Relaxed surfaces of PrAg8Al4 (I4/mmm)

Miller indices refer to the conventional cell with roughly a = 9.4 Å, c = 5.4 Å. A slab's termination, or an adsorbate's site, needn't be the most stable one. Unless it was free, the lattice is the bulk crystal's, which may come from another functional.

A (100) slab with O added as an adsorbate (16 Ag, 8 Al, 1 O and 2 Pr atoms), relaxed in RPBE with the first 13 atoms held:
27
Lattice="5.4688 0 0 0 9.5008 0 0 0 23.5774" pbc="T T F"
Ag 2.734 2.085 6.49
Ag 2.734 7.416 6.49
Ag 0 3.267 6.62
Ag 0 6.234 6.62
Pr 0 0 6.694
Ag 2.734 4.75 7.847
Ag 2.734 0 8.606
Al 1.367 2.375 8.905
Al 4.102 2.375 8.905
Al 1.367 7.126 8.905
Al 4.102 7.126 8.905
Ag 0 4.75 9.204
Ag 0 0 9.797
Pr 2.734 4.763 11.094
Ag 0 6.852 11.24
Ag 2.734 1.514 11.34
Ag 2.734 8.019 11.257
Ag 0 2.672 11.408
Ag 0 9.462 12.765
Ag 0 4.878 13.343
Al 1.376 7.21 13.637
Al 4.093 7.21 13.637
Ag 2.734 0.058 13.899
Al 1.392 2.471 13.882
Al 4.076 2.471 13.882
Ag 2.734 4.883 14.264
O 0 2.195 14.925

A (100) slab with O added as an adsorbate (16 Ag, 8 Al, 1 O and 2 Pr atoms), relaxed in RPBE with the first 13 atoms held:
27
Lattice="5.4688 0 0 0 9.5008 0 0 0 23.5774" pbc="T T F"
Ag 2.734 2.085 6.49
Ag 2.734 7.416 6.49
Ag 0 3.267 6.62
Ag 0 6.234 6.62
Pr 0 0 6.694
Ag 2.734 4.75 7.847
Ag 2.734 0 8.606
Al 1.367 2.375 8.905
Al 4.102 2.375 8.905
Al 1.367 7.126 8.905
Al 4.102 7.126 8.905
Ag 0 4.75 9.204
Ag 0 0 9.797
Pr 2.734 4.745 11.103
Ag 2.734 1.545 11.197
Ag 0 2.713 11.257
Ag 0 6.8 11.336
Ag 2.734 7.938 11.342
Ag 0 4.797 13.409
Al 1.348 2.387 13.578
Al 4.121 2.387 13.578
Ag 2.734 0.133 13.731
Al 1.338 7.235 13.776
Al 4.131 7.235 13.776
Ag 0 0.069 14.081
Ag 2.734 4.41 14.478
O 2.734 6.698 14.774

A (100) slab (16 Ag, 8 Al and 2 Pr atoms), relaxed in RPBE with the first 13 atoms held:
26
Lattice="5.4688 0 0 0 9.5008 0 0 0 23.5774" pbc="T T F"
Ag 2.734 2.085 6.49
Ag 2.734 7.416 6.49
Ag 0 3.267 6.62
Ag 0 6.234 6.62
Pr 0 0 6.694
Ag 2.734 4.75 7.847
Ag 2.734 0 8.606
Al 1.367 2.375 8.905
Al 4.102 2.375 8.905
Al 1.367 7.126 8.905
Al 4.102 7.126 8.905
Ag 0 4.75 9.204
Ag 0 0 9.797
Pr 2.734 4.751 11.092
Ag 2.734 1.498 11.282
Ag 0 2.671 11.291
Ag 0 6.832 11.291
Ag 2.734 8.004 11.282
Ag 0 0.002 13.199
Ag 0 4.752 13.504
Al 1.38 2.389 13.641
Al 4.089 2.389 13.641
Al 1.38 7.117 13.64
Al 4.089 7.117 13.64
Ag 2.734 0.002 13.984
Ag 2.734 4.753 14.298

A (100) slab with OH added as an adsorbate (16 Ag, 8 Al, 1 H, 1 O and 2 Pr atoms), relaxed in RPBE with the first 13 atoms held:
28
Lattice="5.4688 0 0 0 9.5008 0 0 0 23.5774" pbc="T T F"
Ag 2.734 4.75 6.699
Ag 0 0 7.083
Ag 2.734 0 7.125
Al 1.376 2.365 7.432
Al 4.093 2.365 7.432
Al 1.376 7.136 7.432
Al 4.093 7.136 7.432
Ag 0 4.75 7.585
Ag 2.734 1.483 9.797
Ag 0 2.674 9.797
Pr 2.734 4.75 9.797
Ag 0 6.827 9.797
Ag 2.734 8.017 9.797
Ag 0 0.001 11.273
Ag 0 4.751 11.799
Al 1.372 2.358 12.137
Al 4.097 2.358 12.137
Al 1.372 7.144 12.135
Al 4.097 7.144 12.135
Ag 2.734 0.001 12.503
Ag 2.734 4.752 13.168
Ag 0 3.304 14.364
Ag 0 6.206 14.364
Ag 2.734 2.183 14.524
Ag 2.734 7.322 14.525
Pr 0 0.003 14.661
O 0 0.049 16.794
H 0 0.082 17.758

A (100) slab with OH added as an adsorbate (16 Ag, 8 Al, 1 H, 1 O and 2 Pr atoms), relaxed in RPBE with the first 13 atoms held:
28
Lattice="5.4688 0 0 0 9.5008 0 0 0 23.5774" pbc="T T F"
Ag 2.734 2.085 6.49
Ag 2.734 7.416 6.49
Ag 0 3.267 6.62
Ag 0 6.234 6.62
Pr 0 0 6.694
Ag 2.734 4.75 7.847
Ag 2.734 0 8.606
Al 1.367 2.375 8.905
Al 4.102 2.375 8.905
Al 1.367 7.126 8.905
Al 4.102 7.126 8.905
Ag 0 4.75 9.204
Ag 0 0 9.797
Pr 2.734 4.721 11.094
Ag 2.734 1.471 11.246
Ag 0 2.632 11.243
Ag 2.734 7.978 11.274
Ag 0 6.846 11.438
Ag 0 0.001 12.807
Ag 0 4.608 13.364
Al 1.379 2.262 13.619
Al 4.089 2.262 13.619
Al 1.402 7.007 13.806
Al 4.067 7.007 13.806
Ag 2.734 9.396 13.883
Ag 2.734 4.602 14.252
O 0 7.222 15.118
H 0 8.089 15.564

A (100) slab (16 Ag, 8 Al and 2 Pr atoms), relaxed in RPBE with the first 13 atoms held:
26
Lattice="5.4688 0 0 0 9.5008 0 0 0 23.5774" pbc="T T F"
Ag 2.734 4.75 6.699
Ag 0 0 7.083
Ag 2.734 0 7.125
Al 1.376 2.365 7.432
Al 4.093 2.365 7.432
Al 1.376 7.136 7.432
Al 4.093 7.136 7.432
Ag 0 4.75 7.585
Ag 2.734 1.483 9.797
Ag 0 2.674 9.797
Pr 2.734 4.75 9.797
Ag 0 6.827 9.797
Ag 2.734 8.017 9.797
Ag 0 0 11.08
Ag 0 4.75 11.828
Al 1.369 2.367 12.151
Al 4.1 2.367 12.151
Al 1.369 7.133 12.151
Al 4.1 7.133 12.151
Ag 2.734 0 12.436
Ag 2.734 4.75 13.224
Pr 0 0 14.265
Ag 0 3.271 14.427
Ag 0 6.229 14.427
Ag 2.734 2.098 14.56
Ag 2.734 7.402 14.56
